Relaxed surfaces of Mg3WN4 (Pmn21)

Miller indices refer to the conventional cell with roughly a = 6.7 Å, b = 5.8 Å, c = 5.3 Å. A slab's termination, or an adsorbate's site, needn't be the most stable one. Unless it was free, the lattice is the bulk crystal's, which may come from another functional.

A (010) slab (12 Mg, 16 N and 4 W atoms), relaxed in r2SCAN:
32
Lattice="5.2431 0 0 0 6.7339 0 0 0 24.4163" pbc="T T F"
N 4.693 1.814 7.47
N 4.693 4.92 7.47
Mg 2.708 1.696 7.595
Mg 2.708 5.038 7.595
Mg 5.233 0 8.295
W 0.028 3.367 8.286
N 1.914 3.367 8.3
N 2.085 0 8.493
N 4.721 3.367 10.101
W 2.653 0 10.302
N 4.496 0 10.301
Mg 2.623 3.367 10.272
N 2.092 1.549 11.185
Mg 5.227 1.706 11.206
Mg 5.227 5.028 11.206
N 2.092 5.185 11.185
Mg 2.606 1.661 13.21
N 4.713 1.818 13.231
N 4.713 4.916 13.231
Mg 2.606 5.073 13.21
Mg 0.002 0 14.144
W 0.031 3.367 14.114
N 1.874 3.367 14.116
N 2.1 0 14.315
N 4.706 3.367 15.923
W 2.65 0 16.13
N 4.535 0 16.117
Mg 2.611 3.367 16.121
Mg 0.087 1.671 16.821
Mg 0.087 5.063 16.821
N 2.071 1.553 16.947
N 2.071 5.181 16.947

A (110) slab (18 Mg, 24 N and 6 W atoms), relaxed in r2SCAN:
48
Lattice="5.2431 0 0 0 8.9011 0 0 0 27.1778" pbc="T T F"
N 2.06 8.37 7.479
Mg 0.074 8.167 7.566
N 4.689 6.278 7.882
Mg 2.692 6.508 7.876
N 2.054 2.371 8.56
Mg 0.062 2.501 8.639
W 2.646 0.647 8.793
N 4.534 0.662 8.786
W 0.034 5.681 9.533
N 1.895 5.678 9.522
Mg 2.617 3.789 9.933
N 4.7 3.93 9.916
N 2.114 0.025 10.503
Mg 5.241 8.865 10.643
N 4.729 6.857 10.885
Mg 2.613 6.962 11.014
Mg 5.234 3.194 11.813
N 2.101 3.29 11.904
Mg 2.612 1.275 12.087
N 4.718 1.203 12.232
Mg 5.24 6.349 12.837
N 2.096 6.209 12.903
W 2.659 4.455 13.254
N 4.511 4.469 13.273
W 0.038 0.611 13.923
N 1.89 0.598 13.905
Mg 2.618 7.618 14.341
N 4.717 7.759 14.275
N 2.096 3.863 14.945
Mg 5.233 3.791 15.091
N 4.722 1.776 15.273
Mg 2.613 1.872 15.365
Mg 5.235 7.005 16.164
N 2.107 7.11 16.293
Mg 2.62 5.103 16.535
N 4.735 5.042 16.675
Mg 5.238 1.277 17.244
N 2.078 1.136 17.262
W 2.656 8.287 17.645
N 4.517 8.289 17.656
W 0.024 4.419 18.384
N 1.913 4.404 18.392
Mg 2.684 2.565 18.539
N 4.676 2.696 18.617
Mg 0.071 7.46 19.301
N 2.068 7.689 19.296
Mg 2.695 5.8 19.612
N 4.682 5.597 19.699

A (120) slab (24 Mg, 32 N and 8 W atoms), relaxed in r2SCAN:
64
Lattice="5.2431 0 0 0 14.6719 0 0 0 26.3061" pbc="T T F"
N 4.673 3.764 7.488
Mg 2.69 3.997 7.55
N 2.05 5.888 7.746
Mg 0.065 5.65 7.766
N 4.694 0.924 8.755
Mg 2.706 0.882 8.913
W 0.026 2.674 8.869
N 1.909 2.696 8.861
W 2.64 6.617 9.347
N 4.528 6.633 9.344
N 2.048 8.334 9.629
Mg 0.056 8.438 9.73
N 4.704 12.28 10.198
Mg 5.239 14.28 10.243
Mg 2.707 12.427 10.26
N 2.093 14.345 10.413
N 4.732 3.413 10.529
Mg 2.617 3.494 10.682
N 2.109 5.51 10.797
Mg 5.237 5.394 10.893
Mg 2.616 9.261 11.368
N 4.695 9.413 11.379
W 0.033 11.198 11.573
N 1.898 11.181 11.573
W 2.657 0.391 12.078
N 4.501 0.391 12.082
Mg 5.227 2.328 12.222
N 2.098 2.167 12.26
Mg 2.601 6.209 12.687
N 4.719 6.087 12.805
Mg 5.237 8.136 12.939
N 2.097 8.186 13.081
N 4.719 11.886 13.225
Mg 2.615 11.936 13.367
N 2.097 13.985 13.501
Mg 5.223 13.863 13.62
N 4.72 3.233 14.046
Mg 2.606 3.072 14.085
W 0.035 5.009 14.228
N 1.88 5.009 14.225
W 2.655 8.874 14.733
N 4.52 8.891 14.733
N 2.073 10.659 14.927
Mg 5.237 10.811 14.938
Mg 2.615 0.006 15.413
N 4.73 14.562 15.509
Mg 5.238 1.906 15.624
N 2.11 1.987 15.777
N 4.714 5.727 15.894
Mg 0.086 7.645 16.046
Mg 2.617 5.792 16.063
N 2.083 7.792 16.108
Mg 2.678 11.634 16.576
N 4.67 11.738 16.677
N 1.906 13.439 16.962
W 0.018 13.455 16.959
W 2.647 2.726 17.437
N 4.53 2.704 17.445
Mg 0.085 4.518 17.393
N 2.072 4.476 17.551
Mg 2.686 14.422 18.54
N 4.672 14.184 18.56
Mg 0.068 1.403 18.757
N 2.052 1.637 18.818
